Relaxed structures from a DFT study of Rh on W's site at the 1/2⟨111⟩ edge dislocation in W (Im-3m)

They can include metastable forms and reference structures, such as a clean host or a free molecule. Learned potentials proposed many of the starting structures, and made any amorphous part.

The defect in the dipole's cell (RhW608), relaxed in PBEsol with the first 428 atoms held:
609
Lattice="39.8148 0 0 0.4843 31.2347 -2.5757 0 0 7.7272" pbc="T T T"
W 19.298 15.622 -1.289
W 0.711 15.689 -1.291
W 3.355 15.82 -1.294
W 16.659 15.759 -1.286
W 6.01 15.929 -1.294
W 14.012 15.882 -1.284
W 8.679 15.984 -1.291
W 11.351 15.967 -1.287
W 3.272 20.339 -1.292
W 16.762 20.297 -1.286
W 5.967 20.417 -1.292
W 11.377 20.444 -1.288
W 14.076 20.389 -1.286
W 8.672 20.455 -1.29
W 3.152 24.807 -1.289
W 16.925 24.777 -1.291
W 5.909 24.88 -1.291
W 8.663 24.918 -1.29
W 11.415 24.911 -1.289
W 14.168 24.861 -1.289
W 19.92 29.047 -1.291
W 40.011 29.091 -1.287
W 3.028 29.21 -1.289
W 17.08 29.177 -1.29
W 5.849 29.31 -1.29
W 14.257 29.289 -1.29
W 8.653 29.368 -1.291
W 11.45 29.361 -1.29
W 5.374 9.097 -0.057
W 7.901 9.272 -0.063
W 0.574 0.068 -0.001
W 17.627 0.074 -0.002
W 3.426 0.197 -0.001
W 14.772 0.211 -0.003
W 6.273 0.311 -0.003
W 11.928 0.324 0
W 9.102 0.365 -0.002
W 26.237 4.12 -0.001
W 29.012 4.095 0
W 31.789 4.123 0.001
W 23.455 4.192 0
W 34.573 4.195 0
W 20.657 4.295 0.002
W 37.372 4.295 -0.003
W 0.37 4.408 -0.006
W 17.84 4.415 0.005
W 3.21 4.536 -0.01
W 14.991 4.553 0.006
W 6.105 4.687 -0.01
W 12.079 4.715 -0.001
W 9.093 4.819 0
W 23.569 8.638 -0.002
W 26.292 8.576 -0.002
W 29.019 8.553 -0.001
W 31.748 8.574 0.001
W 34.474 8.634 0.002
W 20.855 8.729 0.001
W 37.193 8.722 -0.002
W 18.154 8.838 0.008
W 39.901 8.827 -0.008
W 2.76 8.949 -0.023
W 15.489 8.968 0.026
W 10.375 9.293 0.041
W 37.052 13.234 0.002
W 21.007 13.252 -0.003
W 18.364 13.384 -0.001
W 39.701 13.363 0
W 2.523 13.502 -0.004
W 15.731 13.528 0.002
W 5.157 13.643 -0.005
W 7.801 13.742 -0.004
W 13.098 13.666 0.002
W 10.452 13.753 0
W 18.472 17.949 0.001
W 2.43 18.047 -0.005
W 5.097 18.148 -0.005
W 15.82 18.071 0.002
W 7.779 18.21 -0.003
W 10.468 18.217 0
W 13.151 18.166 0.002
W 18.644 22.481 -0.005
W 2.308 22.552 -0.002
W 5.031 22.632 -0.004
W 15.933 22.578 -0.001
W 7.758 22.681 -0.003
W 10.486 22.687 -0.001
W 13.212 22.651 0
W 18.875 26.91 -0.005
W 2.158 26.983 0
W 16.072 27.02 -0.002
W 4.952 27.076 -0.002
W 7.733 27.134 -0.003
W 10.508 27.145 -0.002
W 13.285 27.104 -0.001
W 21.919 31.124 0
W 36.119 31.087 -0.002
W 38.972 31.217 -0.001
W 12.895 9.13 0.063
W 7.845 6.914 1.249
W 25.276 1.925 1.288
W 28.078 1.872 1.288
W 30.875 1.887 1.288
W 22.458 2.027 1.288
W 33.685 1.962 1.288
W 36.509 2.071 1.286
W 19.623 2.152 1.289
W 39.346 2.193 1.285
W 2.385 2.325 1.284
W 16.77 2.29 1.288
W 13.895 2.44 1.286
W 5.261 2.468 1.286
W 8.141 2.579 1.282
W 11.014 2.568 1.288
W 28.098 6.325 1.287
W 30.85 6.332 1.288
W 22.591 6.436 1.289
W 25.346 6.362 1.287
W 33.605 6.383 1.288
W 19.829 6.534 1.292
W 36.365 6.465 1.286
W 17.058 6.646 1.3
W 39.13 6.564 1.281
W 2.091 6.674 1.271
W 4.908 6.789 1.259
W 14.248 6.765 1.31
W 11.331 6.902 1.325
W 25.418 10.831 1.284
W 28.12 10.79 1.286
W 30.826 10.796 1.288
W 33.528 10.847 1.29
W 22.728 10.913 1.284
W 36.219 10.936 1.29
W 20.054 11.022 1.287
W 38.894 11.047 1.287
W 17.401 11.149 1.293
W 1.731 11.175 1.279
W 4.355 11.326 1.27
W 14.775 11.3 1.302
W 6.958 11.479 1.267
W 9.565 11.543 1.288
W 12.173 11.461 1.306
W 20.178 15.576 1.285
W 1.592 15.734 1.284
W 17.539 15.714 1.289
W 14.896 15.844 1.292
W 4.239 15.86 1.281
W 12.24 15.945 1.29
W 6.899 15.955 1.283
W 9.57 15.986 1.287
W 1.483 20.271 1.284
W 17.653 20.261 1.288
W 4.169 20.369 1.283
W 6.868 20.435 1.285
W 12.278 20.431 1.289
W 14.973 20.361 1.29
W 9.574 20.457 1.287
W 1.309 24.746 1.289
W 17.845 24.745 1.283
W 4.072 24.835 1.286
W 15.086 24.836 1.286
W 6.828 24.898 1.285
W 9.58 24.921 1.286
W 12.332 24.899 1.287
W 20.871 29.001 1.285
W 1.141 29.131 1.288
W 18.025 29.135 1.285
W 3.97 29.246 1.286
W 6.786 29.336 1.285
W 12.383 29.343 1.285
W 15.196 29.255 1.286
W 9.586 29.374 1.285
W 3.644 8.994 2.544
W 6.228 9.16 2.504
W 8.746 9.3 2.54
W 18.579 0.028 2.575
W 1.525 0.112 2.575
W 4.377 0.238 2.574
W 15.724 0.166 2.573
W 7.218 0.338 2.571
W 12.874 0.291 2.574
W 10.042 0.362 2.574
W 27.163 4.106 2.575
W 29.937 4.099 2.576
W 32.716 4.143 2.576
W 24.384 4.164 2.575
W 35.505 4.226 2.575
W 21.591 4.258 2.577
W 38.308 4.331 2.572
W 1.313 4.449 2.568
W 18.781 4.373 2.579
W 15.946 4.505 2.583
W 4.167 4.583 2.566
W 7.089 4.737 2.574
W 13.058 4.661 2.581
W 10.076 4.81 2.566
W 24.476 8.614 2.573
W 27.2 8.563 2.574
W 29.928 8.555 2.576
W 32.656 8.59 2.577
W 21.758 8.696 2.575
W 35.381 8.661 2.577
W 19.052 8.8 2.581
W 38.098 8.755 2.572
W 0.982 8.865 2.564
W 16.375 8.921 2.593
W 13.754 9.07 2.625
W 11.222 9.255 2.642
W 21.891 13.211 2.572
W 19.244 13.339 2.574
W 37.936 13.276 2.577
W 0.766 13.408 2.574
W 16.608 13.479 2.577
W 3.401 13.55 2.571
W 13.976 13.623 2.578
W 6.037 13.683 2.571
W 11.336 13.732 2.577
W 8.685 13.758 2.573
W 19.353 17.905 2.576
W 0.66 17.966 2.572
W 16.705 18.033 2.577
W 3.317 18.084 2.57
W 14.043 18.138 2.578
W 5.99 18.174 2.571
W 8.675 18.219 2.573
W 11.364 18.205 2.576
W 16.838 22.548 2.574
W 3.215 22.581 2.572
W 14.12 22.63 2.576
W 5.939 22.653 2.572
W 8.667 22.688 2.573
W 11.395 22.68 2.575
W 19.814 26.871 2.57
W 40.102 26.911 2.577
W 3.09 27.016 2.574
W 17.005 26.986 2.572
W 5.88 27.1 2.573
W 8.658 27.144 2.573
W 11.433 27.137 2.574
W 14.212 27.08 2.574
W 22.871 31.078 2.576
W 37.07 31.13 2.574
W 20.015 31.216 2.575
W 3.022 6.712 3.841
W 5.87 6.835 3.829
W 5.223 11.382 3.842
W 7.826 11.514 3.846
W 26.212 1.9 3.864
W 29.01 1.869 3.864
W 31.81 1.906 3.864
W 23.399 1.989 3.863
W 34.625 1.996 3.863
W 20.57 2.109 3.864
W 37.454 2.111 3.861
W 0.48 2.236 3.86
W 17.724 2.243 3.864
W 3.342 2.372 3.86
W 14.856 2.39 3.862
W 6.223 2.512 3.862
W 11.973 2.532 3.86
W 9.099 2.584 3.859
W 26.263 6.345 3.862
W 29.015 6.322 3.863
W 31.768 6.345 3.864
W 23.51 6.408 3.863
W 34.524 6.407 3.863
W 20.75 6.499 3.866
W 37.286 6.497 3.86
W 0.238 6.599 3.854
W 17.984 6.607 3.872
W 15.193 6.724 3.884
W 8.96 6.919 3.85
W 12.319 6.864 3.899
W 26.318 10.813 3.861
W 29.022 10.786 3.862
W 31.728 10.808 3.864
W 23.624 10.882 3.859
W 34.427 10.874 3.866
W 20.943 10.983 3.861
W 37.113 10.971 3.865
W 18.283 11.105 3.866
W 39.78 11.088 3.86
W 2.609 11.222 3.852
W 15.648 11.246 3.874
W 13.041 11.413 3.883
W 10.437 11.53 3.874
W 39.646 15.643 3.862
W 18.419 15.668 3.863
W 2.473 15.778 3.858
W 15.778 15.802 3.867
W 5.124 15.897 3.857
W 13.127 15.916 3.867
W 7.788 15.974 3.86
W 10.46 15.981 3.864
W 18.542 20.222 3.863
W 2.377 20.306 3.859
W 15.868 20.331 3.865
W 5.068 20.395 3.859
W 7.77 20.447 3.861
W 13.178 20.412 3.865
W 10.476 20.453 3.863
W 18.767 24.71 3.857
W 2.231 24.778 3.863
W 16.005 24.808 3.861
W 4.99 24.859 3.861
W 7.746 24.911 3.861
W 10.498 24.919 3.862
W 13.25 24.882 3.862
W 39.063 29.049 3.864
W 18.971 29.092 3.86
W 2.086 29.171 3.863
W 16.137 29.217 3.861
W 4.91 29.28 3.861
W 13.319 29.319 3.861
W 7.72 29.356 3.861
W 10.518 29.371 3.861
W 16.676 0.12 5.149
W 5.325 0.277 5.149
W 13.822 0.253 5.149
W 8.161 0.356 5.148
W 36.438 4.259 5.149
W 39.246 4.369 5.146
W 2.259 4.491 5.142
W 5.133 4.634 5.141
W 11.078 4.768 5.137
W 25.384 8.593 5.149
W 39.001 8.79 5.146
W 1.873 8.905 5.135
W 4.513 9.043 5.108
W 7.064 9.223 5.073
W 22.777 13.173 5.147
W 20.125 13.295 5.148
W 1.645 13.455 5.149
W 4.278 13.598 5.146
W 6.918 13.717 5.147
W 1.544 18.008 5.147
W 4.206 18.118 5.146
W 6.884 18.195 5.147
W 17.742 22.515 5.148
W 4.122 22.608 5.147
W 6.848 22.669 5.148
W 17.939 26.949 5.147
W 6.806 27.119 5.148
W 9.583 27.148 5.149
W 15.141 27.052 5.149
W 39.438 0.025 5.15
W 2.475 0.155 5.151
W 10.984 0.347 5.151
W 25.311 4.14 5.151
W 28.088 4.098 5.151
W 30.863 4.108 5.152
W 22.524 4.224 5.152
W 33.644 4.167 5.151
W 19.72 4.334 5.154
W 16.896 4.459 5.158
W 14.028 4.606 5.156
W 8.095 4.783 5.159
W 28.11 8.556 5.15
W 30.838 8.562 5.152
W 33.565 8.611 5.153
W 22.663 8.666 5.15
W 36.287 8.69 5.151
W 19.952 8.763 5.154
W 17.263 8.878 5.163
W 14.616 9.017 5.187
W 12.057 9.2 5.225
W 9.556 9.3 5.156
W 38.819 13.319 5.152
W 17.486 13.431 5.151
W 14.854 13.577 5.154
W 12.218 13.703 5.154
W 9.568 13.762 5.15
W 17.589 17.992 5.153
W 14.932 18.106 5.154
W 9.572 18.221 5.15
W 12.259 18.189 5.153
W 1.403 22.52 5.151
W 15.027 22.606 5.151
W 9.577 22.69 5.15
W 12.304 22.668 5.151
W 1.223 26.947 5.152
W 4.022 27.047 5.15
W 12.358 27.123 5.15
W 23.822 31.034 5.152
W 20.968 31.17 5.151
W 38.021 31.173 5.15
W 27.145 1.883 6.44
W 29.943 1.875 6.44
W 32.746 1.932 6.439
W 24.338 1.955 6.439
W 35.567 2.032 6.438
W 21.515 2.067 6.44
W 18.675 2.197 6.44
W 38.399 2.151 6.436
W 1.431 2.28 6.436
W 15.814 2.339 6.439
W 4.301 2.42 6.437
W 12.933 2.49 6.436
W 7.182 2.55 6.436
W 10.057 2.582 6.439
W 27.181 6.332 6.438
W 29.933 6.325 6.439
W 24.428 6.383 6.439
W 32.686 6.362 6.44
W 35.444 6.435 6.438
W 21.671 6.467 6.441
W 38.208 6.53 6.435
W 1.163 6.636 6.426
W 18.907 6.569 6.446
W 3.961 6.749 6.413
W 6.849 6.882 6.393
W 27.219 10.799 6.437
W 29.924 10.788 6.439
W 32.629 10.825 6.441
W 21.835 10.947 6.436
W 24.52 10.855 6.435
W 35.324 10.903 6.442
W 38.005 11.008 6.439
W 0.849 11.131 6.433
W 19.167 11.063 6.44
W 16.523 11.196 6.447
W 3.483 11.273 6.424
W 6.089 11.435 6.417
W 8.694 11.537 6.429
W 16.128 6.685 6.456
W 13.293 6.811 6.466
W 10.273 6.922 6.451
W 13.906 11.357 6.457
W 11.304 11.501 6.455
W 29.916 19.694 -1.287
W 27.313 19.766 -1.316
W 32.519 19.801 -1.263
W 24.711 19.907 -1.311
W 35.122 19.963 -1.271
W 22.086 20.055 -1.299
W 37.752 20.11 -1.282
W 0.593 20.234 -1.29
W 19.435 20.183 -1.29
W 28.223 24.307 -1.336
W 25.279 24.445 -1.321
W 34.622 24.488 -1.26
W 22.46 24.559 -1.309
W 37.429 24.606 -1.274
W 0.387 24.714 -1.285
W 19.687 24.673 -1.297
W 28.533 28.649 -1.292
W 31.394 28.668 -1.283
W 25.653 28.764 -1.288
W 34.276 28.807 -1.288
W 22.773 28.911 -1.291
W 37.156 28.96 -1.286
W 31.714 24.326 -1.241
W 29.088 21.937 -0.061
W 26.587 22.075 -0.079
W 29.023 13.024 -0.002
W 31.712 13.045 0.002
W 23.665 13.142 -0.005
W 26.337 13.058 -0.005
W 34.39 13.124 0.003
W 29.033 17.489 -0.001
W 31.689 17.509 -0.001
W 26.389 17.557 -0.004
W 34.324 17.64 0.005
W 23.752 17.68 -0.007
W 21.117 17.818 -0.002
W 36.956 17.784 0.003
W 39.594 17.922 -0.002
W 24.003 22.239 -0.037
W 36.729 22.335 0.018
W 21.343 22.367 -0.015
W 39.411 22.453 0.005
W 30.453 26.401 0.003
W 27.481 26.485 -0.001
W 33.436 26.588 0.009
W 24.545 26.654 -0.014
W 36.326 26.748 0.009
W 21.692 26.787 -0.01
W 39.161 26.874 0.003
W 27.611 30.896 -0.003
W 30.433 30.876 0.001
W 24.771 30.995 -0.001
W 33.262 30.955 0.003
W 31.554 21.999 0.128
W 34.095 22.189 0.05
W 26.237 24.41 1.241
W 25.471 15.336 1.28
W 28.136 15.266 1.284
W 30.808 15.267 1.288
W 33.476 15.339 1.292
W 22.821 15.448 1.282
W 36.125 15.462 1.291
W 38.767 15.597 1.288
W 28.187 19.736 1.279
W 30.788 19.713 1.288
W 25.581 19.859 1.264
W 33.386 19.853 1.317
W 22.964 20.01 1.273
W 35.995 20.016 1.3
W 20.321 20.14 1.283
W 38.635 20.153 1.291
W 29.324 24.25 1.282
W 32.72 24.382 1.336
W 23.393 24.522 1.263
W 35.568 24.53 1.31
W 20.61 24.635 1.276
W 38.357 24.644 1.298
W 29.486 28.642 1.286
W 26.613 28.719 1.287
W 32.352 28.707 1.291
W 23.73 28.863 1.284
W 35.24 28.862 1.288
W 38.11 29.005 1.29
W 27.442 22.046 2.475
W 24.885 22.194 2.526
W 27.231 13.041 2.571
W 29.919 13.024 2.575
W 24.553 13.109 2.571
W 32.606 13.067 2.579
W 35.28 13.156 2.579
W 27.266 17.521 2.569
W 29.917 17.484 2.574
W 24.629 17.635 2.568
W 32.565 17.553 2.579
W 35.201 17.686 2.58
W 21.996 17.773 2.571
W 37.833 17.832 2.577
Rh 29.915 21.852 2.587
W 34.961 22.245 2.613
W 22.239 22.326 2.556
W 19.549 22.442 2.568
W 37.616 22.377 2.588
W 0.499 22.488 2.578
W 28.478 26.427 2.582
W 31.454 26.45 2.572
W 25.511 26.604 2.561
W 34.408 26.649 2.586
W 22.639 26.744 2.564
W 37.275 26.792 2.583
W 28.553 30.879 2.574
W 31.372 30.894 2.579
W 25.72 30.956 2.574
W 34.211 30.995 2.577
W 32.39 22.09 2.672
W 26.446 19.808 3.829
W 23.839 19.961 3.845
W 27.188 24.353 3.809
W 24.326 24.487 3.835
W 21.533 24.598 3.848
W 26.357 15.305 3.857
W 29.027 15.258 3.861
W 31.699 15.284 3.865
W 23.704 15.409 3.858
W 34.36 15.378 3.869
W 21.06 15.534 3.86
W 37.006 15.506 3.866
W 29.043 19.694 3.864
W 31.644 19.763 3.871
W 34.25 19.911 3.883
W 21.203 20.098 3.855
W 36.871 20.065 3.873
W 39.519 20.195 3.864
W 30.663 24.242 3.867
W 33.677 24.45 3.901
W 36.5 24.569 3.882
W 39.279 24.679 3.87
W 30.44 28.647 3.868
W 27.574 28.677 3.86
W 24.69 28.814 3.862
W 33.315 28.756 3.865
W 36.2 28.912 3.865
W 21.818 28.957 3.86
W 28.268 21.965 5.028
W 28.126 13.028 5.148
W 25.445 13.083 5.146
W 25.507 17.595 5.143
W 22.873 17.726 5.145
W 25.739 22.138 5.086
W 23.122 22.283 5.124
W 20.449 22.405 5.141
W 29.479 26.391 5.148
W 26.487 26.548 5.143
W 23.589 26.7 5.138
W 20.751 26.83 5.144
W 26.666 30.923 5.149
W 30.816 13.033 5.153
W 33.498 13.092 5.154
W 36.167 13.194 5.155
W 28.145 17.488 5.15
W 30.801 17.499 5.151
W 33.443 17.597 5.152
W 36.077 17.735 5.156
W 20.237 17.863 5.151
W 38.712 17.877 5.151
W 30.73 21.944 5.234
W 33.235 22.132 5.217
W 35.842 22.292 5.178
W 38.514 22.416 5.159
W 32.446 26.517 5.155
W 35.373 26.701 5.162
W 38.221 26.834 5.157
W 29.492 30.871 5.151
W 32.316 30.92 5.155
W 35.161 31.038 5.152
W 27.246 15.283 6.434
W 29.918 15.253 6.438
W 32.588 15.31 6.442
W 24.586 15.37 6.433
W 35.243 15.419 6.443
W 21.94 15.49 6.435
W 37.887 15.551 6.441
